Relaxed structures from a DFT study of SiO adsorbed on Al-terminated Al3Ti(110)

They can include metastable forms and reference structures, such as a clean host or a free molecule. Learned potentials proposed many of the starting structures, and made any amorphous part.

A slab (Al66OSiTi18), relaxed in rev-vdW-DF2 with the first 48 atoms held:
86
Lattice="10.842 0 0 -2.7105 12.9145 0 0 0 22.5" pbc="T T F"
Al 1.355 2.152 6
Al 4.066 2.152 6
Al 6.776 2.152 6
Al 9.487 2.152 6
Al -1.355 6.457 6
Al 1.355 6.457 6
Al 4.066 6.457 6
Al 6.776 6.457 6
Al -1.355 10.762 6
Al 1.355 10.762 6
Al 4.066 10.762 6
Al 6.776 10.762 6
Al 0 0 7.355
Ti 2.711 0 7.355
Al 5.421 0 7.355
Ti 8.132 0 7.355
Ti 0 4.305 7.355
Al 2.71 4.305 7.355
Ti 5.421 4.305 7.355
Al 8.132 4.305 7.355
Al 0 8.61 7.355
Ti 2.711 8.61 7.355
Al 5.421 8.61 7.355
Ti 8.131 8.61 7.355
Al 1.355 2.152 8.71
Al 4.066 2.152 8.71
Al 6.776 2.152 8.71
Al 9.487 2.152 8.71
Al -1.355 6.457 8.71
Al 1.355 6.457 8.71
Al 4.066 6.457 8.71
Al 6.776 6.457 8.71
Al -1.355 10.762 8.71
Al 1.355 10.762 8.71
Al 4.066 10.762 8.71
Al 6.776 10.762 8.71
Ti 0 0 10.066
Al 2.711 0 10.066
Ti 5.421 0 10.066
Al 8.132 0 10.066
Al 0 4.305 10.066
Ti 2.71 4.305 10.066
Al 5.421 4.305 10.066
Ti 8.132 4.305 10.066
Ti 0 8.61 10.066
Al 2.711 8.61 10.066
Ti 5.421 8.61 10.066
Al 8.131 8.61 10.066
Al 1.353 2.146 11.408
Al 4.066 2.149 11.411
Al 6.778 2.155 11.411
Al 9.486 2.152 11.409
Al 1.349 6.455 11.412
Al 4.072 6.454 11.415
Al 6.789 6.457 11.416
Al 9.474 6.458 11.414
Al -1.363 10.757 11.427
Al 1.357 10.764 11.392
Al 4.063 10.764 11.39
Al 6.783 10.757 11.426
Ti -0.002 4.306 12.799
Ti 5.422 4.304 12.8
Ti 2.71 8.621 12.75
Ti 8.13 8.614 12.787
Ti 0.002 12.892 12.796
Ti 5.419 12.898 12.796
Al 0.038 8.601 12.857
Al 5.383 8.598 12.859
Al 5.421 0.006 12.96
Al 2.708 4.292 12.986
Al 8.131 4.338 12.975
Al 8.131 12.862 13.021
Al 1.388 10.754 14.046
Al 4.034 10.753 14.043
Al 1.349 2.139 14.06
Al 4.064 2.145 14.069
Al 6.783 2.148 14.067
Al 9.486 2.142 14.058
Al -1.25 6.467 14.057
Al 1.388 6.49 14.068
Al 4.033 6.491 14.073
Al 6.67 6.468 14.059
Al -1.269 10.748 14.119
Al 6.689 10.746 14.116
O 8.132 7.462 14.779
Si 8.132 9.161 15.508

A slab (Al66OSiTi18), relaxed in rev-vdW-DF2 with the first 48 atoms held:
86
Lattice="10.842 0 0 -2.7105 12.9145 0 0 0 22.5" pbc="T T F"
Al 1.355 2.152 6
Al 4.066 2.152 6
Al 6.776 2.152 6
Al 9.487 2.152 6
Al -1.355 6.457 6
Al 1.355 6.457 6
Al 4.066 6.457 6
Al 6.776 6.457 6
Al -1.355 10.762 6
Al 1.355 10.762 6
Al 4.066 10.762 6
Al 6.776 10.762 6
Al 0 0 7.355
Ti 2.711 0 7.355
Al 5.421 0 7.355
Ti 8.132 0 7.355
Ti 0 4.305 7.355
Al 2.71 4.305 7.355
Ti 5.421 4.305 7.355
Al 8.132 4.305 7.355
Al 0 8.61 7.355
Ti 2.711 8.61 7.355
Al 5.421 8.61 7.355
Ti 8.131 8.61 7.355
Al 1.355 2.152 8.71
Al 4.066 2.152 8.71
Al 6.776 2.152 8.71
Al 9.487 2.152 8.71
Al -1.355 6.457 8.71
Al 1.355 6.457 8.71
Al 4.066 6.457 8.71
Al 6.776 6.457 8.71
Al -1.355 10.762 8.71
Al 1.355 10.762 8.71
Al 4.066 10.762 8.71
Al 6.776 10.762 8.71
Ti 0 0 10.066
Al 2.711 0 10.066
Ti 5.421 0 10.066
Al 8.132 0 10.066
Al 0 4.305 10.066
Ti 2.71 4.305 10.066
Al 5.421 4.305 10.066
Ti 8.132 4.305 10.066
Ti 0 8.61 10.066
Al 2.711 8.61 10.066
Ti 5.421 8.61 10.066
Al 8.131 8.61 10.066
Al 1.354 2.147 11.402
Al 9.497 2.145 11.411
Al 4.061 2.163 11.414
Al 6.782 2.156 11.43
Al 9.481 6.45 11.418
Al 1.356 6.459 11.414
Al 4.063 6.464 11.41
Al 6.772 6.457 11.417
Al 4.075 10.747 11.414
Al -1.352 10.765 11.412
Al 1.356 10.755 11.421
Al 6.794 10.769 11.405
Al 2.751 12.904 12.62
Ti 2.767 0.019 12.83
Ti -0.011 4.295 12.783
Ti 5.416 4.301 12.802
Ti 2.712 8.63 12.805
Ti 8.13 8.609 12.781
Al 0.043 0.002 12.919
Al 2.691 4.345 12.95
Al 5.42 8.557 12.92
Ti 5.439 12.828 12.924
Al 8.128 4.321 12.983
Al -0.011 8.554 12.956
Al 1.335 2.191 14.049
Al 6.739 2.128 14.125
Al 4.046 2.216 14.102
Al 9.47 2.161 14.069
Al 6.784 6.443 14.084
Al 9.482 6.449 14.081
Al 1.338 6.452 14.081
Al 4.052 6.455 14.079
Al 6.93 10.648 14.088
Al 1.296 10.735 14.112
Al -1.316 10.767 14.057
Al 3.893 10.706 14.156
O 5.443 11.5 14.581
Si 5.055 0.045 15.032

A slab (Al66OSiTi18), relaxed in rev-vdW-DF2 with the first 48 atoms held:
86
Lattice="10.842 0 0 -2.7105 12.9145 0 0 0 22.5" pbc="T T F"
Al 1.355 2.152 6
Al 4.066 2.152 6
Al 6.776 2.152 6
Al 9.487 2.152 6
Al -1.355 6.457 6
Al 1.355 6.457 6
Al 4.066 6.457 6
Al 6.776 6.457 6
Al -1.355 10.762 6
Al 1.355 10.762 6
Al 4.066 10.762 6
Al 6.776 10.762 6
Al 0 0 7.355
Ti 2.711 0 7.355
Al 5.421 0 7.355
Ti 8.132 0 7.355
Ti 0 4.305 7.355
Al 2.71 4.305 7.355
Ti 5.421 4.305 7.355
Al 8.132 4.305 7.355
Al 0 8.61 7.355
Ti 2.711 8.61 7.355
Al 5.421 8.61 7.355
Ti 8.131 8.61 7.355
Al 1.355 2.152 8.71
Al 4.066 2.152 8.71
Al 6.776 2.152 8.71
Al 9.487 2.152 8.71
Al -1.355 6.457 8.71
Al 1.355 6.457 8.71
Al 4.066 6.457 8.71
Al 6.776 6.457 8.71
Al -1.355 10.762 8.71
Al 1.355 10.762 8.71
Al 4.066 10.762 8.71
Al 6.776 10.762 8.71
Ti 0 0 10.066
Al 2.711 0 10.066
Ti 5.421 0 10.066
Al 8.132 0 10.066
Al 0 4.305 10.066
Ti 2.71 4.305 10.066
Al 5.421 4.305 10.066
Ti 8.132 4.305 10.066
Ti 0 8.61 10.066
Al 2.711 8.61 10.066
Ti 5.421 8.61 10.066
Al 8.131 8.61 10.066
Al 1.351 2.161 11.42
Al 4.067 2.162 11.419
Al 6.782 2.155 11.431
Al 9.482 2.154 11.43
Al -1.346 6.468 11.41
Al 1.359 6.452 11.406
Al 4.061 6.452 11.407
Al 6.764 6.468 11.413
Al -1.355 10.758 11.417
Al 1.353 10.759 11.417
Al 4.066 10.761 11.412
Al 6.778 10.761 11.411
Al 8.129 4.342 12.597
Ti 2.711 0.002 12.793
Ti -0.02 4.314 12.826
Ti 5.435 4.311 12.819
Ti 2.71 8.608 12.775
Ti 8.134 8.569 12.81
Ti 5.422 12.889 12.751
Al 2.709 4.303 12.972
Al 0.014 8.649 12.956
Al 5.41 8.634 12.96
Al 2.71 12.876 12.987
Al 8.133 12.874 12.989
Al 6.755 2.104 14.13
Al 9.51 2.099 14.128
Al 1.358 2.156 14.078
Al 4.063 2.157 14.076
Al -1.31 6.501 14.117
Al 1.374 6.48 14.051
Al 4.051 6.473 14.053
Al 6.741 6.482 14.125
Al 6.777 10.748 14.075
Al -1.355 10.753 14.082
Al 1.355 10.76 14.08
Al 4.067 10.755 14.076
Si 8.158 4.481 15.077
O 8.134 2.708 15.293

A slab (Al66OSiTi18), relaxed in rev-vdW-DF2 with the first 48 atoms held:
86
Lattice="10.842 0 0 -2.7105 12.9145 0 0 0 22.5" pbc="T T F"
Al 1.355 2.152 6
Al 4.066 2.152 6
Al 6.776 2.152 6
Al 9.487 2.152 6
Al -1.355 6.457 6
Al 1.355 6.457 6
Al 4.066 6.457 6
Al 6.776 6.457 6
Al -1.355 10.762 6
Al 1.355 10.762 6
Al 4.066 10.762 6
Al 6.776 10.762 6
Al 0 0 7.355
Ti 2.711 0 7.355
Al 5.421 0 7.355
Ti 8.132 0 7.355
Ti 0 4.305 7.355
Al 2.71 4.305 7.355
Ti 5.421 4.305 7.355
Al 8.132 4.305 7.355
Al 0 8.61 7.355
Ti 2.711 8.61 7.355
Al 5.421 8.61 7.355
Ti 8.131 8.61 7.355
Al 1.355 2.152 8.71
Al 4.066 2.152 8.71
Al 6.776 2.152 8.71
Al 9.487 2.152 8.71
Al -1.355 6.457 8.71
Al 1.355 6.457 8.71
Al 4.066 6.457 8.71
Al 6.776 6.457 8.71
Al -1.355 10.762 8.71
Al 1.355 10.762 8.71
Al 4.066 10.762 8.71
Al 6.776 10.762 8.71
Ti 0 0 10.066
Al 2.711 0 10.066
Ti 5.421 0 10.066
Al 8.132 0 10.066
Al 0 4.305 10.066
Ti 2.71 4.305 10.066
Al 5.421 4.305 10.066
Ti 8.132 4.305 10.066
Ti 0 8.61 10.066
Al 2.711 8.61 10.066
Ti 5.421 8.61 10.066
Al 8.131 8.61 10.066
Al 6.781 2.148 11.367
Al 9.488 2.148 11.407
Al 1.356 2.153 11.377
Al -1.345 6.464 11.413
Al 1.363 6.451 11.394
Al 6.795 6.47 11.375
Al -1.363 10.762 11.412
Al 1.347 10.763 11.41
Al 4.058 10.763 11.407
Al 6.77 10.765 11.41
Al 4.067 2.145 11.463
Al 4.078 6.457 11.466
Ti 5.46 4.298 12.721
Ti 2.684 0.019 12.792
Ti 8.121 -0.001 12.778
Ti 0.01 4.303 12.779
Ti 2.695 8.625 12.788
Ti 8.129 8.621 12.783
Al 2.708 4.28 12.851
Al 8.16 4.324 12.916
Al 5.417 0.02 12.98
Al -0.009 8.632 12.979
Al 5.42 8.633 12.976
Al 8.104 12.893 12.955
Al 1.273 2.131 14.013
Al 6.771 2.186 13.981
Al 6.79 6.49 14.005
Al 9.453 2.158 14.055
Al 1.33 6.441 14.051
Al 9.48 6.46 14.066
Al -1.369 10.774 14.07
Al 1.337 10.786 14.07
Al 4.052 10.768 14.063
Al 6.762 10.772 14.069
Al 3.999 6.633 14.236
Al 3.946 1.901 14.364
Si 4.533 4.312 14.997
O 3.965 2.999 15.824

A slab (Al66OSiTi18), relaxed in rev-vdW-DF2 with the first 48 atoms held:
86
Lattice="10.842 0 0 -2.7105 12.9145 0 0 0 22.5" pbc="T T F"
Al 1.355 2.152 6
Al 4.066 2.152 6
Al 6.776 2.152 6
Al 9.487 2.152 6
Al -1.355 6.457 6
Al 1.355 6.457 6
Al 4.066 6.457 6
Al 6.776 6.457 6
Al -1.355 10.762 6
Al 1.355 10.762 6
Al 4.066 10.762 6
Al 6.776 10.762 6
Al 0 0 7.355
Ti 2.711 0 7.355
Al 5.421 0 7.355
Ti 8.132 0 7.355
Ti 0 4.305 7.355
Al 2.71 4.305 7.355
Ti 5.421 4.305 7.355
Al 8.132 4.305 7.355
Al 0 8.61 7.355
Ti 2.711 8.61 7.355
Al 5.421 8.61 7.355
Ti 8.131 8.61 7.355
Al 1.355 2.152 8.71
Al 4.066 2.152 8.71
Al 6.776 2.152 8.71
Al 9.487 2.152 8.71
Al -1.355 6.457 8.71
Al 1.355 6.457 8.71
Al 4.066 6.457 8.71
Al 6.776 6.457 8.71
Al -1.355 10.762 8.71
Al 1.355 10.762 8.71
Al 4.066 10.762 8.71
Al 6.776 10.762 8.71
Ti 0 0 10.066
Al 2.711 0 10.066
Ti 5.421 0 10.066
Al 8.132 0 10.066
Al 0 4.305 10.066
Ti 2.71 4.305 10.066
Al 5.421 4.305 10.066
Ti 8.132 4.305 10.066
Ti 0 8.61 10.066
Al 2.711 8.61 10.066
Ti 5.421 8.61 10.066
Al 8.131 8.61 10.066
Al 6.766 2.146 11.413
Al 9.468 2.139 11.374
Al 4.058 2.159 11.395
Al 4.064 6.456 11.377
Al 6.775 6.461 11.407
Al 9.482 6.461 11.368
Al -1.347 10.762 11.407
Al 1.363 10.761 11.41
Al 4.074 10.763 11.412
Al 6.783 10.759 11.41
Al 1.343 2.153 11.464
Al 1.353 6.464 11.464
Ti -0.039 4.309 12.719
Ti 5.41 4.307 12.779
Ti 2.738 8.591 12.791
Ti 8.143 8.611 12.779
Ti 0.015 12.899 12.788
Ti 5.423 12.904 12.782
Al 2.712 4.331 12.852
Al 8.103 4.286 12.916
Al 0.005 8.59 12.98
Al 5.449 8.632 12.954
Al 2.72 12.893 12.979
Al 8.132 12.891 12.976
Al 9.472 2.12 14.004
Al -1.348 6.422 13.981
Al 4.149 6.48 14.013
Al 4.09 2.17 14.051
Al 6.782 2.15 14.066
Al 6.811 6.452 14.055
Al 1.374 10.739 14.069
Al -1.341 10.756 14.063
Al 4.08 10.751 14.07
Al 6.79 10.752 14.069
Al 1.422 1.98 14.231
Al 1.477 6.712 14.364
Si 0.886 4.303 14.996
O 1.456 5.614 15.823
